Relaxed structures from a DFT study of the MnP-type NiSi(010) / 7 F atoms per nm² / MnP-type NiSi(010) junction

They can include metastable forms and reference structures, such as a clean host or a free molecule. Learned potentials proposed many of the starting structures, and made any amorphous part.

One of the parted halves (F2Ni25Si24), relaxed in r2SCAN with the first 24 atoms held:
51
Lattice="7.5598 0 0 0.6485 7.5319 0 0 0 38" pbc="T T F"
Si 2.465 1.473 25.748
Si 6.929 2.101 25.748
Ni 4.675 2.314 25.748
Ni 2.446 3.737 25.748
Si 6.569 5.239 25.748
Si 3.473 5.867 25.748
Ni 1.219 6.08 25.748
Ni 6.55 7.503 25.748
Si 7.481 0.127 27.419
Si 4.385 0.754 27.419
Ni 0.948 2.256 27.419
Ni 6.279 3.679 27.419
Si 4.025 3.893 27.419
Si 0.929 4.52 27.419
Ni 5.052 6.022 27.419
Ni 2.823 7.445 27.419
Si 2.465 1.473 29.091
Si 6.929 2.101 29.091
Ni 4.675 2.314 29.091
Ni 2.446 3.737 29.091
Si 6.569 5.239 29.091
Si 3.473 5.867 29.091
Ni 1.219 6.08 29.091
Ni 6.55 7.503 29.091
F 1.306 4.957 19.207
F 7.608 7.434 19.258
Ni 3.128 2.284 20.368
Si 7.532 0.177 20.734
Si 0.915 4.401 20.659
Si 4.43 0.654 20.787
Si 4.209 4.068 20.755
Ni 0.899 2.188 21.023
Ni 6.369 3.623 20.999
Ni 5.126 6.015 20.984
Ni 2.865 7.515 20.972
Ni 1.202 6.069 22.303
Ni 2.45 3.8 22.351
Si 6.635 5.25 22.438
Si 3.446 5.867 22.402
Ni 6.573 7.494 22.408
Si 2.508 1.532 22.509
Si 6.864 2.03 22.493
Ni 4.67 2.336 22.487
Si 0.962 4.534 24.045
Si 7.487 0.094 24.077
Si 4.39 0.739 24.082
Ni 0.948 2.258 24.075
Ni 6.284 3.691 24.091
Si 4.008 3.913 24.063
Ni 5.058 6.015 24.082
Ni 2.823 7.428 24.088

One of the parted halves (F3Ni31Si32), relaxed in r2SCAN with the first 24 atoms held:
66
Lattice="7.5598 0 0 0.6485 7.5319 0 0 0 38" pbc="T T F"
Si 1.579 0.156 6.5
Si 6.043 0.783 6.5
Ni 2.607 2.285 6.5
Ni 0.377 3.708 6.5
Si 5.683 3.922 6.5
Si 2.587 4.549 6.5
Ni 6.711 6.051 6.5
Ni 4.481 7.474 6.5
Ni 0 0 8.172
Si 4.123 1.502 8.172
Si 1.027 2.13 8.172
Ni 6.333 2.343 8.172
Ni 4.104 3.766 8.172
Si 0.668 5.268 8.172
Si 5.131 5.896 8.172
Ni 2.878 6.109 8.172
Si 1.579 0.156 9.844
Si 6.043 0.783 9.844
Ni 2.607 2.285 9.844
Ni 0.377 3.708 9.844
Si 5.683 3.922 9.844
Si 2.587 4.549 9.844
Ni 6.711 6.051 9.844
Ni 4.481 7.474 9.844
Ni 7.552 0.004 11.521
Si 4.133 1.51 11.499
Si 1.026 2.121 11.503
Ni 6.331 2.345 11.515
Ni 4.107 3.772 11.521
Si 0.664 5.274 11.513
Si 5.138 5.893 11.519
Ni 2.874 6.116 11.499
Ni 4.473 7.477 13.144
Si 1.583 0.179 13.176
Si 6.027 0.768 13.178
Ni 2.609 2.288 13.159
Ni 0.39 3.699 13.175
Si 5.691 3.901 13.193
Si 2.569 4.569 13.16
Ni 6.708 6.038 13.215
Ni 0.029 0.005 14.834
Ni 6.361 2.291 14.832
Ni 4.028 3.774 14.788
Si 5.061 5.957 14.831
Si 4.087 1.5 14.886
Si 1.077 2.154 14.888
Si 0.723 5.223 14.875
Ni 2.843 6.13 14.87
Si 5.734 3.956 16.217
Ni 6.747 5.977 16.292
Si 6.11 0.697 16.494
Si 1.556 0.162 16.56
Ni 2.595 2.291 16.628
Ni 0.439 3.71 16.608
Si 2.554 4.562 16.574
Ni 4.42 7.516 16.566
Ni 4.203 3.852 17.836
Ni 6.228 2.472 17.892
Si 0.764 1.811 18.06
Si 4.142 1.607 18.281
Si 4.061 6.049 18.271
Si 6.314 4.849 18.386
Ni 6.071 7.167 18.354
F 1.142 1.718 19.603
F 3.166 6.319 19.569
F 3.707 1.427 19.819

One of the parted halves (FNi25Si24), relaxed in r2SCAN with the first 24 atoms held:
50
Lattice="7.5598 0 0 0.6485 7.5319 0 0 0 38" pbc="T T F"
Si 2.465 1.473 25.748
Si 6.929 2.101 25.748
Ni 4.675 2.314 25.748
Ni 2.446 3.737 25.748
Si 6.569 5.239 25.748
Si 3.473 5.867 25.748
Ni 1.219 6.08 25.748
Ni 6.55 7.503 25.748
Si 7.481 0.127 27.419
Si 4.385 0.754 27.419
Ni 0.948 2.256 27.419
Ni 6.279 3.679 27.419
Si 4.025 3.893 27.419
Si 0.929 4.52 27.419
Ni 5.052 6.022 27.419
Ni 2.823 7.445 27.419
Si 2.465 1.473 29.091
Si 6.929 2.101 29.091
Ni 4.675 2.314 29.091
Ni 2.446 3.737 29.091
Si 6.569 5.239 29.091
Si 3.473 5.867 29.091
Ni 1.219 6.08 29.091
Ni 6.55 7.503 29.091
F 1.241 5.052 19.215
Ni 3.151 2.263 20.362
Si 4.534 0.653 20.687
Si 4.198 4.078 20.746
Si 0.891 4.427 20.655
Si 7.46 0.199 20.793
Ni 0.874 2.19 20.912
Ni 5.171 6.015 20.931
Ni 2.841 7.526 20.882
Ni 6.355 3.625 20.986
Ni 2.455 3.801 22.326
Ni 1.212 6.069 22.341
Ni 4.669 2.313 22.448
Si 6.632 5.241 22.444
Si 3.464 5.911 22.357
Si 2.472 1.515 22.458
Si 6.888 2.034 22.484
Ni 6.547 7.486 22.492
Si 4.009 3.903 24.042
Si 7.501 0.103 24.092
Si 4.365 0.756 24.08
Ni 0.96 2.258 24.093
Ni 6.285 3.683 24.084
Si 0.967 4.524 24.05
Ni 5.047 6.016 24.08
Ni 2.828 7.43 24.09

One of the parted halves (FNi31Si32), relaxed in r2SCAN with the first 24 atoms held:
64
Lattice="7.5598 0 0 0.6485 7.5319 0 0 0 38" pbc="T T F"
Si 1.579 0.156 6.5
Si 6.043 0.783 6.5
Ni 2.607 2.285 6.5
Ni 0.377 3.708 6.5
Si 5.683 3.922 6.5
Si 2.587 4.549 6.5
Ni 6.711 6.051 6.5
Ni 4.481 7.474 6.5
Ni 0 0 8.172
Si 4.123 1.502 8.172
Si 1.027 2.13 8.172
Ni 6.333 2.343 8.172
Ni 4.104 3.766 8.172
Si 0.668 5.268 8.172
Si 5.131 5.896 8.172
Ni 2.878 6.109 8.172
Si 1.579 0.156 9.844
Si 6.043 0.783 9.844
Ni 2.607 2.285 9.844
Ni 0.377 3.708 9.844
Si 5.683 3.922 9.844
Si 2.587 4.549 9.844
Ni 6.711 6.051 9.844
Ni 4.481 7.474 9.844
Ni 7.557 0.001 11.509
Si 4.133 1.503 11.512
Si 1.018 2.12 11.502
Ni 6.331 2.341 11.516
Ni 4.105 3.771 11.524
Si 0.677 5.264 11.504
Si 5.124 5.902 11.509
Ni 2.87 6.119 11.511
Ni 6.728 6.042 13.148
Si 1.558 0.164 13.208
Si 6.068 0.763 13.199
Ni 2.596 2.291 13.15
Ni 0.392 3.703 13.188
Si 5.707 3.905 13.176
Si 2.55 4.572 13.17
Ni 4.47 7.48 13.171
Si 4.122 1.549 14.816
Ni 4.047 3.784 14.761
Si 5.127 5.903 14.79
Ni 0.035 0.002 14.935
Si 1.054 2.129 14.876
Ni 6.358 2.304 14.854
Si 0.674 5.254 14.901
Ni 2.856 6.109 14.865
Si 5.696 3.952 16.287
Ni 4.487 7.503 16.32
Ni 6.713 5.988 16.416
Si 2.535 4.528 16.543
Si 6.121 0.71 16.6
Ni 2.558 2.26 16.585
Ni 0.416 3.695 16.569
Si 1.597 0.03 16.712
Ni 4.138 3.858 17.925
Ni 6.252 2.524 17.982
Si 4.172 1.598 18.064
Si 0.817 1.877 18.077
Si 3.759 6.133 18.125
Ni 5.737 7.144 18.412
Si 6.16 4.893 18.46
F 1.346 1.8 19.592

One of the parted halves (F3Ni25Si24), relaxed in r2SCAN with the first 24 atoms held:
52
Lattice="7.5598 0 0 0.6485 7.5319 0 0 0 38" pbc="T T F"
Si 2.465 1.473 25.748
Si 6.929 2.101 25.748
Ni 4.675 2.314 25.748
Ni 2.446 3.737 25.748
Si 6.569 5.239 25.748
Si 3.473 5.867 25.748
Ni 1.219 6.08 25.748
Ni 6.55 7.503 25.748
Si 7.481 0.127 27.419
Si 4.385 0.754 27.419
Ni 0.948 2.256 27.419
Ni 6.279 3.679 27.419
Si 4.025 3.893 27.419
Si 0.929 4.52 27.419
Ni 5.052 6.022 27.419
Ni 2.823 7.445 27.419
Si 2.465 1.473 29.091
Si 6.929 2.101 29.091
Ni 4.675 2.314 29.091
Ni 2.446 3.737 29.091
Si 6.569 5.239 29.091
Si 3.473 5.867 29.091
Ni 1.219 6.08 29.091
Ni 6.55 7.503 29.091
F 5.056 0.938 19.041
F 1.388 4.861 19.223
F 7.894 7.255 19.236
Si 4.502 0.66 20.53
Ni 3.068 2.32 20.468
Si 0.038 0.131 20.735
Si 0.949 4.375 20.684
Si 4.221 4.071 20.832
Ni 6.388 3.645 21.036
Ni 5.106 6.03 21.04
Ni 2.936 7.518 20.984
Ni 0.876 2.162 21.058
Ni 1.219 6.076 22.328
Ni 6.567 7.518 22.327
Ni 4.671 2.317 22.409
Ni 2.441 3.8 22.415
Si 6.658 5.276 22.446
Si 3.437 5.864 22.437
Si 2.503 1.532 22.542
Si 6.85 2.026 22.508
Si 7.466 0.087 24.059
Si 4.41 0.747 24.056
Ni 0.94 2.256 24.086
Ni 6.287 3.69 24.084
Si 4.03 3.896 24.063
Si 0.951 4.537 24.06
Ni 5.065 6.022 24.075
Ni 2.818 7.431 24.098
